Relaxed structures: Fm-3m Al(100) on Pna21 BiInO3(100)

6 cells of Al(100) on 1 of BiInO3(100), with [011] along [010]; the film is strained by −0.1% and −1.4% in the plane and +1.0% along its normal. The learned potential PET-MAD placed the film on the substrate, for up to three pairs of terminations. DFT then relaxed up to 6 Å on each side of the interface, with the rest of the substrate held and the rest of the film rigid, and the same atoms of each slab alone.

The interface (Al36Bi14In14O42), relaxed in r2SCAN+rVV10:
106
Lattice="5.6183 0 0 0 8.3225 0 0 0 44.8" pbc="T T F"
O 3.833 5.842 6.527
O 3.938 1.858 6.598
Bi 3.04 0.002 7.058
O 0.732 3.949 7.225
In 5.562 5.933 7.649
In 0.024 2.031 7.72
Bi 2.853 4.308 7.716
O 4.978 8.033 7.912
O 1.873 6.187 8.491
O 1.795 1.15 8.613
O 4.517 5.354 9.412
O 4.769 1.953 9.673
O 2.126 3.852 10.212
Bi 5.581 8.252 10.223
In 2.781 1.85 10.488
In 2.779 5.98 10.528
O 3.441 8.021 10.807
Bi 5.614 4.11 10.938
O 0.9 6.107 11.531
O 1.094 1.204 11.766
O 3.903 5.366 12.294
O 3.706 1.941 12.542
O 0.643 3.872 13.245
Bi 2.816 8.309 13.172
In 0.002 1.855 13.524
In 5.616 6.017 13.522
O 4.975 8.034 13.801
Bi 2.802 4.148 13.873
O 1.912 6.102 14.504
O 1.715 1.204 14.752
O 4.524 5.366 15.28
O 4.721 1.941 15.528
O 2.166 3.872 16.231
Bi 5.611 8.309 16.158
In 2.807 1.855 16.51
In 2.811 6.017 16.508
O 3.452 8.034 16.787
Bi 0.007 4.148 16.859
O 0.897 6.102 17.489
O 1.094 1.204 17.738
O 3.903 5.366 18.266
O 3.706 1.941 18.514
Bi 2.816 8.309 19.144
O 0.643 3.872 19.217
In 0.002 1.855 19.495
In 5.616 6.017 19.494
Bi 2.802 4.148 19.845
O 4.975 8.034 19.773
O 1.912 6.102 20.475
O 1.715 1.204 20.724
O 4.524 5.366 21.252
O 4.741 1.942 21.492
Bi 5.617 0.028 22.114
O 2.222 3.858 22.277
In 2.836 1.843 22.491
In 2.88 5.979 22.453
O 3.355 8.041 22.61
Bi 0.152 4.147 22.909
O 1.021 6.094 23.566
O 1.107 1.212 23.718
O 3.937 6.058 24.346
O 3.895 1.609 24.381
Bi 2.942 8.031 24.882
O 0.483 3.85 25.106
In 0.054 1.788 25.5
In 0.046 5.949 25.555
Bi 3.199 3.87 26.209
O 4.798 8.025 26.274
O 1.602 1.127 26.929
O 1.606 6.601 26.944
Al 1.666 8.03 28.064
Al 4.466 8.03 28.069
Al 1.652 2.461 28.19
Al 1.657 5.263 28.201
Al 4.474 2.501 28.341
Al 4.479 5.23 28.341
Al 3.029 1.073 30.138
Al 3.03 6.662 30.138
Al 0.264 1.06 30.157
Al 0.282 3.866 30.197
Al 0.264 6.674 30.159
Al 3.037 3.866 30.26
Al 4.442 8.029 32.139
Al 1.646 2.467 32.203
Al 4.458 2.471 32.171
Al 1.646 5.267 32.204
Al 4.458 5.262 32.17
Al 1.634 8.028 32.188
Al 0.234 1.093 34.191
Al 3.043 1.093 34.191
Al 0.234 3.867 34.191
Al 3.043 3.867 34.191
Al 0.234 6.641 34.191
Al 3.043 6.641 34.191
Al 1.637 2.478 36.217
Al 4.447 2.478 36.217
Al 1.637 5.252 36.217
Al 4.447 5.252 36.217
Al 1.637 8.027 36.217
Al 4.447 8.027 36.217
Al 0.234 1.09 38.258
Al 3.043 1.09 38.258
Al 0.234 3.864 38.258
Al 3.043 3.864 38.258
Al 0.234 6.638 38.258
Al 3.043 6.638 38.258

The strained slab of Fm-3m Al(100) alone (Al36), relaxed in r2SCAN+rVV10:
36
Lattice="5.6183 0 0 0 8.3225 0 0 0 24" pbc="T T F"
Al 1.661 2.486 6.977
Al 4.47 2.486 6.977
Al 1.661 5.26 6.977
Al 4.47 5.26 6.977
Al 1.661 8.034 6.977
Al 4.47 8.034 6.977
Al 0.257 1.099 8.984
Al 3.066 1.099 8.984
Al 0.257 3.873 8.984
Al 3.066 3.873 8.984
Al 0.257 6.647 8.984
Al 3.066 6.647 8.984
Al 1.661 2.486 10.996
Al 4.47 2.486 10.996
Al 1.661 5.261 10.996
Al 4.47 5.261 10.996
Al 1.661 8.035 10.996
Al 4.47 8.035 10.996
Al 0.257 1.1 13.015
Al 3.066 1.1 13.015
Al 0.257 3.874 13.015
Al 3.066 3.874 13.015
Al 0.257 6.648 13.015
Al 3.066 6.648 13.015
Al 1.66 2.485 15.041
Al 4.469 2.485 15.041
Al 1.66 5.259 15.041
Al 4.469 5.259 15.041
Al 1.66 8.033 15.041
Al 4.469 8.033 15.041
Al 0.256 1.097 17.082
Al 3.065 1.097 17.082
Al 0.256 3.871 17.082
Al 3.065 3.871 17.082
Al 0.256 6.645 17.082
Al 3.065 6.645 17.082
